Relaxed structures from a DFT study of interstitial H at the Σ7 (321)[-111] symmetric tilt grain boundary in CsCl-type RuAl

They can include metastable forms and reference structures, such as a clean host or a free molecule. Learned potentials proposed many of the starting structures, and made any amorphous part.

A periodic cell (Al90HRu90), relaxed in r2SCAN with the first 24 atoms held:
181
Lattice="8.6113 -6.4441 0 6.889 6.4441 0 0 0 24.3946" pbc="T T T"
Ru 3.424 -1.049 1.202
Ru 8.591 -1.049 1.202
Ru 13.757 -1.049 1.202
Al 6.037 -1.088 1.291
Al 11.203 -1.088 1.291
Al 7.759 5.356 1.291
Al 5.936 -0.895 22.916
Al 11.103 -0.895 22.916
Al 7.659 5.549 22.916
Ru 3.324 -0.909 22.984
Ru 8.491 -0.909 22.984
Ru 13.658 -0.909 22.984
Al 4.276 -3.051 24.081
Al 9.443 -3.051 24.081
Al 5.999 3.393 24.081
Ru 6.864 -3.088 24.207
Ru 12.03 -3.088 24.207
Ru 8.586 3.356 24.207
Al 7.646 -5.486 24.324
Al 4.201 0.958 24.324
Al 9.368 0.958 24.324
Ru 1.652 1.001 24.379
Ru 6.818 1.001 24.379
Ru 11.985 1.001 24.379
Ru 8.752 -5.122 2.071
Ru 5.31 1.323 2.073
Ru 10.474 1.324 2.073
Al 2.759 1.318 2.18
Al 7.926 1.319 2.181
Al 13.091 1.319 2.178
Ru 5.088 -2.87 2.709
Ru 10.255 -2.87 2.706
Ru 6.81 3.574 2.71
Al 7.677 -2.838 2.762
Al 4.233 3.605 2.763
Al 9.399 3.605 2.763
Ru 1.731 -0.532 3.619
Al 4.325 -0.532 3.632
Ru 6.897 -0.529 3.619
Al 9.492 -0.53 3.632
Ru 12.064 -0.53 3.618
Al 14.659 -0.531 3.632
Al 9.535 -4.659 4.476
Ru 6.945 -4.645 4.454
Ru 3.502 1.798 4.457
Al 6.093 1.787 4.487
Ru 8.669 1.799 4.462
Al 11.259 1.787 4.485
Ru 3.439 -2.364 5.178
Al 6.008 -2.37 5.161
Ru 8.607 -2.361 5.176
Al 11.175 -2.37 5.156
Ru 5.164 4.081 5.176
Al 7.731 4.073 5.164
Al 2.606 -0.058 6.01
Ru 5.189 -0.058 6.011
Al 7.771 -0.057 6.013
Ru 10.355 -0.056 6.012
Al 12.941 -0.052 6.006
Ru 6.914 6.386 6.01
Al 7.806 -4.19 6.837
Ru 10.377 -4.195 6.83
Ru 12.1 2.255 6.848
Al 4.37 2.254 6.852
Ru 6.937 2.254 6.853
Al 9.532 2.258 6.864
Al 4.302 -1.895 7.556
Ru 6.892 -1.909 7.573
Al 9.472 -1.892 7.555
Ru 12.067 -1.9 7.559
Ru 8.616 4.541 7.577
Al 6.027 4.554 7.556
Al 0.881 0.395 8.401
Ru 3.473 0.407 8.402
Al 6.045 0.393 8.394
Ru 8.637 0.413 8.403
Al 11.215 0.403 8.392
Ru 13.808 0.419 8.398
Al 11.353 -3.721 9.165
Al 6.128 -3.7 9.254
Ru 8.691 -3.718 9.256
Ru 5.283 2.739 9.286
Al 7.873 2.747 9.254
Ru 10.436 2.748 9.292
Al 2.492 -1.426 9.907
Al 7.672 -1.445 9.897
Al 12.84 -1.442 9.89
Ru 5.103 -1.457 9.972
Ru 10.304 -1.461 9.975
Ru 6.824 4.981 9.975
H 9.91 -3.177 10.33
Al 7.795 -5.491 10.722
Al 4.345 0.964 10.722
Al 9.529 0.958 10.719
Ru 1.78 1.024 10.818
Ru 6.957 0.979 10.792
Ru 12.129 0.967 10.793
Al 6.038 3.099 12.038
Al 11.213 3.101 12.012
Ru 6.906 -3.337 12.071
Ru 3.48 -0.935 12.149
Al 6.094 -0.927 12.118
Ru 8.631 -0.918 12.141
Al 11.248 -0.906 12.132
Ru 13.806 -0.948 12.147
Ru 3.442 3.134 12.098
Ru 8.617 3.119 12.06
Al 7.818 5.527 12.114
Al 9.478 -3.3 12.442
Ru 1.786 0.998 13.44
Ru 6.935 1.04 13.409
Ru 12.1 1.045 13.417
Al 7.776 -5.403 13.508
Al 4.338 1.056 13.501
Al 9.498 1.052 13.5
Ru 5.05 -1.363 14.268
Ru 10.232 -1.352 14.284
Ru 6.774 5.082 14.267
Al 2.441 -1.362 14.365
Al 7.616 -1.349 14.361
Al 12.773 -1.34 14.369
Ru 5.239 2.85 14.928
Ru 10.411 2.845 14.927
Al 6.098 -3.617 14.98
Ru 8.66 -3.61 14.963
Al 11.262 -3.618 14.973
Al 7.826 2.826 14.969
Al 0.841 0.507 15.836
Ru 3.439 0.518 15.829
Al 6.01 0.513 15.827
Ru 8.601 0.522 15.825
Al 11.179 0.516 15.837
Ru 13.768 0.52 15.831
Al 4.248 -1.785 16.683
Ru 6.836 -1.795 16.658
Al 9.414 -1.785 16.681
Ru 12.004 -1.8 16.664
Ru 8.559 4.644 16.661
Al 5.97 4.659 16.681
Al 7.756 -4.074 17.388
Ru 10.331 -4.08 17.384
Al 4.319 2.372 17.368
Ru 6.885 2.366 17.38
Al 9.484 2.372 17.369
Ru 12.049 2.366 17.386
Ru 8.586 -6.38 18.218
Al 2.559 0.066 18.214
Ru 5.142 0.068 18.216
Al 7.725 0.068 18.212
Ru 10.306 0.067 18.217
Al 12.891 0.067 18.215
Ru 3.392 -2.237 19.052
Al 5.963 -2.241 19.053
Ru 8.559 -2.235 19.053
Al 11.128 -2.241 19.055
Ru 5.114 4.207 19.053
Al 7.684 4.202 19.054
Ru 6.875 -4.518 19.78
Al 9.466 -4.528 19.768
Ru 3.434 1.927 19.776
Al 6.023 1.917 19.767
Ru 8.6 1.928 19.775
Al 11.188 1.916 19.768
Ru 1.681 -0.386 20.597
Al 4.272 -0.37 20.599
Ru 6.847 -0.387 20.595
Al 9.439 -0.369 20.599
Ru 12.014 -0.387 20.597
Al 14.606 -0.37 20.599
Ru 5.059 -2.697 21.474
Al 7.628 -2.709 21.454
Ru 10.226 -2.698 21.474
Al 4.184 3.735 21.454
Ru 6.782 3.746 21.474
Al 9.35 3.735 21.454
Al 2.628 1.486 22.097
Al 7.794 1.486 22.097
Al 12.96 1.486 22.1
Ru 8.637 -4.947 22.178
Ru 5.192 1.497 22.178
Ru 10.358 1.497 22.178

A periodic cell (Al90HRu90), relaxed in r2SCAN with the first 24 atoms held:
181
Lattice="8.6113 -6.4441 0 6.889 6.4441 0 0 0 24.3946" pbc="T T T"
Ru 3.424 -1.049 1.202
Ru 8.591 -1.049 1.202
Ru 13.757 -1.049 1.202
Al 6.037 -1.088 1.291
Al 11.203 -1.088 1.291
Al 7.759 5.356 1.291
Al 5.936 -0.895 22.916
Al 11.103 -0.895 22.916
Al 7.659 5.549 22.916
Ru 3.324 -0.909 22.984
Ru 8.491 -0.909 22.984
Ru 13.658 -0.909 22.984
Al 4.276 -3.051 24.081
Al 9.443 -3.051 24.081
Al 5.999 3.393 24.081
Ru 6.864 -3.088 24.207
Ru 12.03 -3.088 24.207
Ru 8.586 3.356 24.207
Al 7.646 -5.486 24.324
Al 4.201 0.958 24.324
Al 9.368 0.958 24.324
Ru 1.652 1.001 24.379
Ru 6.818 1.001 24.379
Ru 11.985 1.001 24.379
Ru 8.753 -5.108 2.07
Ru 5.31 1.336 2.07
Ru 10.476 1.337 2.07
Al 2.76 1.332 2.179
Al 7.926 1.332 2.178
Al 13.094 1.335 2.177
Ru 5.083 -2.856 2.713
Ru 10.25 -2.858 2.711
Ru 6.805 3.586 2.713
Al 7.673 -2.827 2.765
Al 4.228 3.616 2.765
Al 9.395 3.616 2.765
Ru 1.728 -0.513 3.618
Al 4.324 -0.51 3.634
Ru 6.893 -0.512 3.619
Al 9.489 -0.51 3.629
Ru 12.06 -0.511 3.614
Al 14.655 -0.512 3.629
Ru 6.942 -4.625 4.46
Al 9.534 -4.637 4.484
Ru 3.499 1.819 4.461
Al 6.088 1.804 4.487
Ru 8.663 1.82 4.461
Al 11.255 1.806 4.485
Ru 3.437 -2.341 5.174
Al 6.003 -2.347 5.163
Ru 8.6 -2.34 5.174
Al 11.167 -2.346 5.15
Ru 5.157 4.101 5.174
Al 7.725 4.096 5.16
Al 2.602 -0.03 6.011
Ru 5.185 -0.031 6.016
Al 7.765 -0.031 6.013
Ru 10.346 -0.03 6.007
Al 12.929 -0.032 6.002
Ru 6.905 6.415 6.005
Ru 10.381 -4.159 6.846
Ru 6.934 2.281 6.85
Ru 12.1 2.283 6.85
Al 7.813 -4.147 6.858
Al 4.368 2.284 6.866
Al 9.53 2.284 6.864
Al 9.451 -1.863 7.546
Al 6.013 4.58 7.543
Al 4.29 -1.865 7.552
Ru 6.879 -1.872 7.576
Ru 12.042 -1.879 7.554
Ru 8.611 4.568 7.562
Al 0.88 0.448 8.376
Ru 3.472 0.449 8.406
Al 6.036 0.439 8.412
Ru 8.623 0.447 8.409
Al 11.192 0.435 8.38
Ru 13.801 0.464 8.382
Al 7.864 2.771 9.246
Al 6.147 -3.669 9.256
Ru 8.72 -3.662 9.302
Al 11.308 -3.668 9.254
Ru 5.258 2.785 9.299
Ru 10.443 2.772 9.297
Al 12.771 -1.334 9.822
Al 2.492 -1.41 9.881
Al 7.629 -1.396 9.897
Ru 6.862 5.035 9.917
Ru 5.081 -1.434 9.971
Ru 10.237 -1.428 9.959
Al 7.788 -5.463 10.713
Al 4.342 0.992 10.734
Al 9.495 0.995 10.727
Ru 1.782 1.002 10.8
Ru 6.931 1.041 10.832
Ru 12.102 1.011 10.792
H 5.558 4.208 10.801
Al 9.478 -3.353 12.129
Ru 6.891 -3.336 12.099
Ru 13.779 -0.965 12.079
Ru 3.465 -0.946 12.122
Al 6.09 -0.927 12.112
Ru 8.647 -0.943 12.122
Al 11.255 -0.937 12.105
Ru 8.605 3.125 12.118
Al 7.788 5.53 12.11
Ru 3.435 3.081 12.156
Al 11.205 3.098 12.152
Al 6.055 3.1 12.476
Ru 1.782 1.002 13.425
Ru 12.123 0.995 13.413
Al 7.789 -5.462 13.494
Al 4.351 0.993 13.519
Ru 6.97 0.962 13.452
Al 9.524 1.013 13.504
Ru 5.077 -1.406 14.264
Ru 10.244 -1.405 14.261
Al 12.821 -1.39 14.339
Ru 6.824 5.041 14.278
Al 2.467 -1.381 14.357
Al 7.636 -1.402 14.354
Ru 8.688 -3.647 14.924
Ru 10.412 2.81 14.934
Al 6.113 -3.655 14.964
Al 11.273 -3.648 14.974
Ru 5.224 2.792 14.971
Al 7.83 2.792 14.981
Al 0.852 0.476 15.835
Ru 3.441 0.487 15.835
Al 6.017 0.469 15.838
Ru 8.615 0.484 15.83
Al 11.188 0.476 15.822
Ru 13.777 0.488 15.826
Al 4.262 -1.812 16.677
Ru 6.85 -1.83 16.657
Al 9.428 -1.819 16.671
Ru 12.018 -1.823 16.65
Al 5.986 4.631 16.674
Ru 8.575 4.616 16.665
Al 7.77 -4.1 17.369
Ru 10.335 -4.105 17.382
Al 4.318 2.345 17.39
Ru 6.893 2.338 17.386
Al 9.493 2.344 17.372
Ru 12.059 2.34 17.377
Ru 8.592 -6.401 18.216
Al 2.565 0.044 18.217
Ru 5.149 0.042 18.219
Al 7.733 0.042 18.213
Ru 10.316 0.043 18.212
Al 12.899 0.044 18.21
Ru 8.567 -2.256 19.048
Al 11.138 -2.262 19.047
Ru 3.401 -2.257 19.052
Al 5.97 -2.262 19.051
Ru 5.123 4.191 19.05
Al 7.692 4.183 19.054
Ru 6.884 -4.534 19.773
Al 9.472 -4.544 19.767
Ru 3.438 1.909 19.78
Al 6.028 1.901 19.769
Ru 8.608 1.909 19.776
Al 11.196 1.899 19.765
Ru 1.685 -0.401 20.596
Al 4.277 -0.385 20.6
Ru 6.852 -0.401 20.595
Al 9.444 -0.386 20.597
Ru 12.019 -0.401 20.593
Al 14.61 -0.384 20.599
Ru 5.065 -2.708 21.476
Al 7.634 -2.717 21.453
Ru 10.232 -2.706 21.474
Al 4.189 3.727 21.454
Ru 6.787 3.736 21.476
Al 9.356 3.726 21.455
Al 2.628 1.478 22.098
Al 7.796 1.477 22.096
Al 12.963 1.476 22.095
Ru 8.638 -4.954 22.177
Ru 5.194 1.489 22.177
Ru 10.362 1.489 22.176

A slab (Al90HRu90, net moment 8.3 μB), relaxed in r2SCAN with the first 24 atoms held:
181
Lattice="8.6113 -6.4441 0 6.889 6.4441 0 0 0 36.19" pbc="T T F"
Al 6.046 -1.102 15.931
Al 11.212 -1.102 15.931
Al 7.768 5.342 15.931
Ru 3.434 -1.059 16.024
Ru 8.601 -1.059 16.024
Ru 13.768 -1.059 16.024
Ru 1.659 0.991 17.229
Ru 6.826 0.991 17.229
Ru 11.992 0.991 17.229
Al 7.652 -5.491 17.29
Al 4.207 0.953 17.29
Al 9.374 0.953 17.29
Ru 6.867 -3.093 17.421
Ru 12.033 -3.093 17.421
Ru 8.589 3.351 17.421
Al 4.282 -3.061 17.555
Al 9.449 -3.061 17.555
Al 6.005 3.383 17.555
Ru 3.332 -0.911 18.633
Ru 8.499 -0.911 18.633
Ru 13.665 -0.911 18.633
Al 5.945 -0.894 18.704
Al 11.111 -0.894 18.704
Al 7.667 5.55 18.704
Al 7.643 -5.682 6.507
H 4.103 -2.693 6.547
Al 4.169 0.807 6.5
Al 9.35 0.759 6.509
Ru 6.773 0.745 6.586
Ru 11.981 0.724 6.557
Ru 1.624 0.799 6.559
Ru 10.406 -1.451 7.229
Ru 5.249 -1.425 7.176
Ru 6.955 4.99 7.228
Al 2.64 -1.459 7.297
Al 7.847 -1.511 7.294
Al 13.006 -1.523 7.288
Ru 10.459 2.64 7.837
Ru 8.766 -3.81 7.882
Ru 5.325 2.634 7.88
Al 6.155 -3.75 8.011
Al 11.333 -3.75 8.004
Al 7.874 2.686 8.005
Ru 3.479 0.368 8.848
Ru 13.803 0.363 8.842
Al 0.887 0.327 8.89
Al 6.062 0.333 8.909
Al 11.22 0.341 8.886
Ru 8.652 0.369 8.852
Ru 6.949 -1.955 9.629
Al 4.36 -1.947 9.598
Al 9.523 -1.945 9.618
Ru 12.111 -1.949 9.631
Al 6.079 4.499 9.617
Ru 8.672 4.49 9.626
Al 7.848 -4.232 10.346
Al 4.404 2.219 10.348
Al 9.571 2.219 10.348
Ru 10.417 -4.231 10.377
Ru 6.972 2.216 10.386
Ru 12.139 2.215 10.378
Al 2.618 -0.108 11.219
Ru 5.198 -0.103 11.212
Al 7.785 -0.109 11.219
Ru 10.369 -0.101 11.212
Al 12.954 -0.106 11.22
Ru 6.923 6.343 11.21
Ru 3.467 -2.401 12.013
Al 6.036 -2.399 12.049
Ru 8.632 -2.403 12.018
Ru 5.188 4.042 12.018
Al 11.202 -2.399 12.05
Al 7.76 4.048 12.05
Al 9.55 -4.685 12.734
Al 6.103 1.759 12.737
Ru 8.681 1.764 12.75
Al 11.272 1.761 12.735
Ru 6.96 -4.679 12.752
Ru 3.515 1.764 12.751
Ru 1.738 -0.559 13.602
Al 4.333 -0.571 13.587
Ru 6.905 -0.559 13.602
Al 9.5 -0.571 13.586
Ru 12.072 -0.559 13.602
Al 14.667 -0.57 13.586
Al 7.7 -2.863 14.446
Al 4.256 3.581 14.445
Al 9.424 3.582 14.442
Ru 5.108 -2.896 14.515
Ru 10.274 -2.896 14.514
Ru 6.83 3.548 14.515
Al 2.776 1.297 15.032
Al 7.944 1.297 15.032
Al 13.11 1.297 15.033
Ru 8.769 -5.15 15.141
Ru 5.325 1.293 15.143
Ru 10.491 1.294 15.141
Ru 8.64 -4.948 19.433
Ru 5.195 1.496 19.433
Ru 10.362 1.496 19.434
Al 2.627 1.492 19.509
Al 7.794 1.492 19.509
Al 12.961 1.492 19.509
Ru 5.068 -2.69 20.148
Ru 10.235 -2.69 20.148
Ru 6.791 3.755 20.148
Al 7.638 -2.707 20.17
Al 4.193 3.737 20.17
Al 9.36 3.737 20.17
Ru 1.688 -0.379 21.029
Al 4.283 -0.359 21.029
Ru 6.855 -0.379 21.029
Al 9.45 -0.359 21.029
Ru 12.022 -0.379 21.029
Al 14.616 -0.359 21.029
Ru 6.865 -4.51 21.832
Al 9.451 -4.52 21.842
Ru 3.421 1.934 21.833
Al 6.007 1.924 21.842
Ru 8.588 1.934 21.832
Al 11.174 1.924 21.842
Ru 3.393 -2.215 22.574
Al 5.965 -2.223 22.574
Ru 8.56 -2.215 22.574
Al 11.132 -2.223 22.574
Ru 5.115 4.229 22.574
Al 7.687 4.221 22.574
Ru 8.581 -6.359 23.431
Al 2.557 0.083 23.42
Ru 5.136 0.085 23.431
Al 7.724 0.083 23.42
Ru 10.303 0.085 23.431
Al 12.89 0.083 23.42
Al 7.729 -4.051 24.211
Ru 10.307 -4.064 24.221
Al 4.285 2.393 24.211
Ru 6.863 2.38 24.221
Al 9.451 2.393 24.211
Ru 12.03 2.38 24.221
Al 4.249 -1.766 24.972
Ru 6.831 -1.765 24.973
Al 9.416 -1.766 24.972
Ru 11.997 -1.765 24.973
Al 5.971 4.678 24.972
Ru 8.553 4.679 24.973
Al 0.865 0.547 25.844
Ru 3.437 0.548 25.815
Al 6.031 0.547 25.844
Ru 8.603 0.548 25.815
Al 11.198 0.547 25.844
Ru 13.77 0.548 25.815
Al 6.013 -3.605 26.61
Ru 8.601 -3.61 26.594
Al 11.179 -3.605 26.61
Ru 5.156 2.834 26.594
Al 7.735 2.839 26.61
Ru 10.323 2.834 26.594
Al 2.517 -1.329 27.286
Al 7.684 -1.329 27.286
Al 12.851 -1.329 27.286
Ru 5.104 -1.296 27.357
Ru 10.271 -1.296 27.357
Ru 6.826 5.148 27.357
Al 7.805 -5.404 28.2
Al 4.36 1.04 28.201
Al 9.527 1.04 28.2
Ru 1.802 0.967 28.323
Ru 6.968 0.967 28.323
Ru 12.135 0.967 28.323
Al 4.337 -3.182 28.936
Al 9.503 -3.182 28.936
Al 6.059 3.262 28.936
Ru 6.903 -3.088 28.988
Ru 12.07 -3.088 28.988
Ru 8.625 3.356 28.988
Ru 3.262 -0.9 29.62
Ru 8.428 -0.9 29.62
Ru 13.595 -0.9 29.62
Al 5.822 -0.876 29.695
Al 10.989 -0.876 29.695
Al 7.544 5.568 29.695

A slab (Al90HRu90, net moment 8.4 μB), relaxed in r2SCAN with the first 24 atoms held:
181
Lattice="8.6113 -6.4441 0 6.889 6.4441 0 0 0 36.19" pbc="T T F"
Al 6.046 -1.102 15.931
Al 11.212 -1.102 15.931
Al 7.768 5.342 15.931
Ru 3.434 -1.059 16.024
Ru 8.601 -1.059 16.024
Ru 13.768 -1.059 16.024
Ru 1.659 0.991 17.229
Ru 6.826 0.991 17.229
Ru 11.992 0.991 17.229
Al 7.652 -5.491 17.29
Al 4.207 0.953 17.29
Al 9.374 0.953 17.29
Ru 6.867 -3.093 17.421
Ru 12.033 -3.093 17.421
Ru 8.589 3.351 17.421
Al 4.282 -3.061 17.555
Al 9.449 -3.061 17.555
Al 6.005 3.383 17.555
Ru 3.332 -0.911 18.633
Ru 8.499 -0.911 18.633
Ru 13.665 -0.911 18.633
Al 5.945 -0.894 18.704
Al 11.111 -0.894 18.704
Al 7.667 5.55 18.704
Al 7.631 -5.663 6.506
Al 4.186 0.781 6.506
Al 9.353 0.781 6.506
Ru 1.624 0.767 6.578
Ru 6.791 0.767 6.578
Ru 11.957 0.767 6.578
Ru 5.245 -1.435 7.225
Ru 10.412 -1.435 7.225
Ru 6.968 5.009 7.225
Al 2.676 -1.514 7.281
Al 7.843 -1.514 7.281
Al 13.01 -1.514 7.281
Ru 8.778 -3.811 7.876
Ru 5.334 2.633 7.876
Ru 10.5 2.633 7.876
Al 6.173 -3.742 7.994
Al 11.34 -3.742 7.994
Al 7.895 2.703 7.994
Ru 3.468 0.365 8.843
Ru 8.635 0.365 8.843
Ru 13.802 0.365 8.843
Al 0.883 0.329 8.906
Al 6.05 0.329 8.906
Al 11.217 0.329 8.906
Ru 6.952 -1.952 9.628
Ru 12.118 -1.952 9.628
Al 4.36 -1.943 9.615
Al 9.526 -1.943 9.615
Al 6.082 4.501 9.615
Ru 8.674 4.492 9.628
Al 7.851 -4.228 10.344
Al 4.407 2.216 10.344
Al 9.574 2.216 10.344
Ru 10.421 -4.228 10.375
Ru 6.976 2.216 10.375
Ru 12.143 2.216 10.375
Al 2.618 -0.106 11.22
Ru 5.199 -0.101 11.215
Al 7.785 -0.106 11.22
Ru 10.365 -0.101 11.215
Al 12.952 -0.106 11.22
Ru 6.921 6.343 11.215
Ru 3.467 -2.402 12.016
Al 6.037 -2.399 12.049
Ru 8.633 -2.402 12.016
Al 11.204 -2.399 12.049
Ru 5.189 4.042 12.016
Al 7.76 4.045 12.049
Al 9.552 -4.683 12.733
Al 6.108 1.761 12.733
Al 11.274 1.761 12.733
Ru 6.961 -4.679 12.75
Ru 3.517 1.765 12.75
Ru 8.683 1.765 12.75
Ru 1.737 -0.558 13.602
Al 4.332 -0.572 13.589
Ru 6.904 -0.558 13.602
Al 9.499 -0.572 13.589
Ru 12.071 -0.558 13.602
Al 14.666 -0.572 13.589
Al 7.701 -2.862 14.444
Al 4.257 3.582 14.444
Al 9.424 3.582 14.444
Ru 5.109 -2.897 14.514
Ru 10.275 -2.897 14.514
Ru 6.831 3.547 14.514
Al 2.777 1.297 15.032
Al 7.944 1.297 15.032
Al 13.111 1.297 15.032
Ru 8.77 -5.15 15.142
Ru 5.326 1.294 15.142
Ru 10.493 1.294 15.141
Ru 8.641 -4.949 19.434
Ru 5.196 1.496 19.434
Ru 10.363 1.495 19.433
Al 2.628 1.492 19.509
Al 7.795 1.492 19.508
Al 12.962 1.491 19.509
Ru 5.069 -2.69 20.147
Ru 10.236 -2.69 20.148
Ru 6.791 3.754 20.147
Al 7.639 -2.707 20.17
Al 4.195 3.738 20.172
Al 9.361 3.737 20.17
Ru 1.689 -0.378 21.027
Al 4.284 -0.359 21.028
Ru 6.856 -0.378 21.028
Al 9.45 -0.359 21.029
Ru 12.022 -0.379 21.03
Al 14.617 -0.36 21.029
Ru 6.866 -4.512 21.833
Al 9.453 -4.52 21.844
Ru 3.422 1.934 21.833
Al 6.008 1.925 21.844
Ru 8.588 1.933 21.831
Al 11.174 1.924 21.842
Ru 3.394 -2.214 22.574
Al 5.965 -2.225 22.569
Ru 8.56 -2.215 22.574
Al 11.133 -2.225 22.575
Ru 5.116 4.23 22.578
Al 7.686 4.219 22.567
Ru 8.582 -6.361 23.432
Al 2.557 0.084 23.416
Ru 5.137 0.084 23.431
Al 7.725 0.086 23.419
Ru 10.305 0.085 23.431
Al 12.891 0.082 23.423
Al 7.731 -4.054 24.212
Ru 10.308 -4.066 24.226
Al 4.287 2.394 24.211
Ru 6.864 2.383 24.226
Al 9.453 2.393 24.207
Ru 12.03 2.38 24.221
Al 4.251 -1.766 24.977
Ru 6.829 -1.768 24.962
Al 9.415 -1.766 24.972
Ru 11.994 -1.767 24.975
Al 5.97 4.682 24.984
Ru 8.548 4.675 24.961
Al 0.865 0.542 25.848
Ru 3.437 0.549 25.807
Al 6.032 0.546 25.843
Al 11.2 0.544 25.848
Ru 8.607 0.555 25.813
Ru 13.77 0.551 25.818
Al 6.015 -3.604 26.61
Ru 8.606 -3.615 26.598
Al 11.181 -3.613 26.619
Ru 5.159 2.834 26.596
Al 7.738 2.841 26.622
Ru 10.329 2.828 26.589
Al 2.536 -1.342 27.244
Al 7.689 -1.325 27.25
Al 12.854 -1.33 27.28
Ru 5.121 -1.294 27.365
Ru 10.264 -1.293 27.363
Ru 6.83 5.153 27.369
Al 7.803 -5.395 28.213
Al 4.367 1.035 28.188
Al 9.523 1.059 28.213
Ru 6.968 0.948 28.332
Ru 12.136 0.967 28.33
Ru 1.817 0.927 28.352
Al 4.338 -3.172 28.933
Al 9.518 -3.199 28.936
Al 6.073 3.249 28.943
Ru 12.074 -3.091 28.99
Ru 6.912 -3.047 28.99
Ru 8.638 3.4 29.001
Ru 3.203 -0.867 29.644
Ru 8.37 -0.917 29.615
Ru 13.562 -0.906 29.618
Al 5.75 -0.851 29.743
Al 10.959 -0.879 29.698
Al 7.488 5.573 29.738
H 4.316 -0.675 30.906
